Relaxed structures: NbPd2

Films of NbPd2 with (100) faces were cut to different thicknesses. Each has the bulk's composition, and bare surfaces. The in-plane lattice was held at the bulk's, and all atoms relaxed.

NbPd2 (I4/mmm), relaxed in r2SCAN:
{"group": "I4/mmm", "cell": {"a": 3.365, "c": 8.425}, "sites": [["Nb", "2a", 0, 0, 0], ["Pd", "4e", 0, 0, 0.3366]]}

NbPd2 (I4/mmm), relaxed in PBEsol:
{"group": "I4/mmm", "cell": {"a": 3.34, "c": 8.376}, "sites": [["Nb", "2a", 0, 0, 0], ["Pd", "4e", 0, 0, 0.3362]]}

NbPd2 (I4/mmm), relaxed in r2SCAN+D3(BJ):
{"group": "I4/mmm", "cell": {"a": 3.346, "c": 8.387}, "sites": [["Nb", "2a", 0, 0, 0], ["Pd", "4e", 0, 0, 0.3363]]}

The (100) surface of NbPd2 (I4/mmm), 5.0 Å film, relaxed in r2SCAN:
9
Lattice="8.4247 0 0 0 3.3653 0 0 0 16.34" pbc="T T F"
Pd 1.353 1.683 6.488
Pd 7.071 1.683 6.488
Nb 4.212 1.683 6.92
Nb 0 0 8.17
Pd 2.626 0 8.17
Pd 5.799 0 8.17
Nb 4.212 1.683 9.42
Pd 1.353 1.683 9.852
Pd 7.071 1.683 9.852

The (100) surface of NbPd2 (I4/mmm), 5.0 Å film, relaxed in PBEsol:
9
Lattice="8.3758 0 0 0 3.34 0 0 0 16.34" pbc="T T F"
Pd 1.348 1.67 6.504
Pd 7.028 1.67 6.504
Nb 4.188 1.67 6.917
Nb 0 0 8.17
Pd 2.613 0 8.17
Pd 5.763 0 8.17
Nb 4.188 1.67 9.423
Pd 1.348 1.67 9.836
Pd 7.028 1.67 9.836

The (100) surface of NbPd2 (I4/mmm), 5.0 Å film, relaxed in r2SCAN+D3(BJ):
9
Lattice="8.3872 0 0 0 3.346 0 0 0 16.34" pbc="T T F"
Pd 1.351 1.673 6.475
Pd 7.037 1.673 6.475
Nb 4.194 1.673 6.915
Nb 0 0 8.17
Pd 2.611 0 8.17
Pd 5.776 0 8.17
Nb 4.194 1.673 9.425
Pd 1.351 1.673 9.865
Pd 7.037 1.673 9.865

The (100) surface of NbPd2 (I4/mmm), 6.7 Å film, relaxed in r2SCAN:
12
Lattice="8.4247 0 0 0 3.3653 0 0 0 18.0101" pbc="T T F"
Pd 1.429 1.683 6.516
Pd 6.996 1.683 6.516
Nb 4.212 1.683 6.698
Nb 0 0 8
Pd 2.836 0 8.127
Pd 5.589 0 8.127
Pd 1.376 1.683 9.883
Pd 7.048 1.683 9.883
Nb 4.212 1.683 10.01
Nb 0 0 11.312
Pd 2.783 0 11.494
Pd 5.641 0 11.494

The (100) surface of NbPd2 (I4/mmm), 6.7 Å film, relaxed in PBEsol:
12
Lattice="8.3758 0 0 0 3.34 0 0 0 18.0101" pbc="T T F"
Pd 1.42 1.67 6.539
Pd 6.956 1.67 6.539
Nb 4.188 1.67 6.692
Nb 0 0 8.028
Pd 2.818 0 8.14
Pd 5.558 0 8.14
Pd 1.37 1.67 9.87
Pd 7.006 1.67 9.87
Nb 4.188 1.67 9.982
Nb 0 0 11.318
Pd 2.768 0 11.471
Pd 5.607 0 11.471

The (100) surface of NbPd2 (I4/mmm), 6.7 Å film, relaxed in r2SCAN+D3(BJ):
12
Lattice="8.3872 0 0 0 3.346 0 0 0 18.0101" pbc="T T F"
Pd 1.423 1.673 6.505
Pd 6.964 1.673 6.505
Nb 4.194 1.673 6.675
Nb 0 0 8.008
Pd 2.823 0 8.133
Pd 5.564 0 8.133
Pd 1.371 1.673 9.877
Pd 7.017 1.673 9.877
Nb 4.194 1.673 10.002
Nb 0 0 11.335
Pd 2.77 0 11.505
Pd 5.617 0 11.505

The (100) surface of NbPd2 (I4/mmm), 8.4 Å film, relaxed in r2SCAN:
15
Lattice="8.4247 0 0 0 3.3653 0 0 0 19.6801" pbc="T T F"
Pd 1.39 1.683 6.52
Pd 7.034 1.683 6.52
Nb 4.212 1.683 6.962
Nb 0 0 8.068
Pd 2.725 0 8.176
Pd 5.7 0 8.176
Pd 1.332 1.683 9.84
Nb 4.212 1.683 9.84
Pd 7.093 1.683 9.84
Pd 2.725 0 11.504
Pd 5.7 0 11.504
Nb 0 0 11.612
Nb 4.212 1.683 12.718
Pd 1.39 1.683 13.16
Pd 7.034 1.683 13.16

The (100) surface of NbPd2 (I4/mmm), 8.4 Å film, relaxed in PBEsol:
15
Lattice="8.3758 0 0 0 3.34 0 0 0 19.6801" pbc="T T F"
Pd 1.391 1.67 6.546
Pd 6.985 1.67 6.546
Nb 4.188 1.67 6.943
Nb 0 0 8.083
Pd 2.719 0 8.189
Pd 5.657 0 8.189
Pd 1.327 1.67 9.84
Nb 4.188 1.67 9.84
Pd 7.048 1.67 9.84
Pd 2.719 0 11.491
Pd 5.657 0 11.491
Nb 0 0 11.597
Nb 4.188 1.67 12.738
Pd 1.391 1.67 13.135
Pd 6.985 1.67 13.135

The (100) surface of NbPd2 (I4/mmm), 8.4 Å film, relaxed in r2SCAN+D3(BJ):
15
Lattice="8.3872 0 0 0 3.346 0 0 0 19.6801" pbc="T T F"
Pd 1.391 1.673 6.511
Pd 6.996 1.673 6.511
Nb 4.194 1.673 6.939
Nb 0 0 8.069
Pd 2.716 0 8.179
Pd 5.671 0 8.179
Pd 1.328 1.673 9.84
Nb 4.194 1.673 9.84
Pd 7.059 1.673 9.84
Pd 2.716 0 11.501
Pd 5.671 0 11.501
Nb 0 0 11.611
Nb 4.194 1.673 12.742
Pd 1.391 1.673 13.169
Pd 6.996 1.673 13.169

The (100) surface of NbPd2 (I4/mmm), 10.0 Å film, relaxed in r2SCAN:
18
Lattice="8.4247 0 0 0 3.3653 0 0 0 21.3501" pbc="T T F"
Pd 1.433 1.683 6.505
Pd 6.992 1.683 6.505
Nb 4.212 1.683 6.698
Nb 0 0 8.032
Pd 2.804 0 8.148
Pd 5.621 0 8.148
Pd 1.367 1.683 9.86
Nb 4.212 1.683 9.881
Pd 7.058 1.683 9.86
Nb 0 0 11.469
Pd 2.845 0 11.49
Pd 5.579 0 11.49
Pd 1.408 1.683 13.202
Pd 7.016 1.683 13.202
Nb 4.212 1.683 13.318
Nb 0 0 14.652
Pd 2.78 0 14.845
Pd 5.645 0 14.845

The (100) surface of NbPd2 (I4/mmm), 10.0 Å film, relaxed in PBEsol:
18
Lattice="8.3758 0 0 0 3.34 0 0 0 21.3501" pbc="T T F"
Pd 1.424 1.67 6.542
Pd 6.952 1.67 6.542
Nb 4.188 1.67 6.693
Nb 0 0 8.062
Pd 2.797 0 8.169
Pd 5.578 0 8.169
Pd 1.363 1.67 9.858
Nb 4.188 1.67 9.885
Pd 7.013 1.67 9.858
Nb 0 0 11.465
Pd 2.825 0 11.492
Pd 5.551 0 11.492
Pd 1.39 1.67 13.181
Pd 6.985 1.67 13.181
Nb 4.188 1.67 13.288
Nb 0 0 14.657
Pd 2.764 0 14.808
Pd 5.611 0 14.808

The (100) surface of NbPd2 (I4/mmm), 10.0 Å film, relaxed in r2SCAN+D3(BJ):
18
Lattice="8.3872 0 0 0 3.346 0 0 0 21.3501" pbc="T T F"
Pd 1.432 1.673 6.505
Pd 6.955 1.673 6.505
Nb 4.194 1.673 6.658
Nb 0 0 8.04
Pd 2.801 0 8.163
Pd 5.586 0 8.163
Pd 1.362 1.673 9.858
Nb 4.194 1.673 9.883
Pd 7.025 1.673 9.858
Nb 0 0 11.467
Pd 2.832 0 11.492
Pd 5.556 0 11.492
Pd 1.392 1.673 13.187
Pd 6.995 1.673 13.187
Nb 4.194 1.673 13.31
Nb 0 0 14.692
Pd 2.762 0 14.845
Pd 5.625 0 14.845
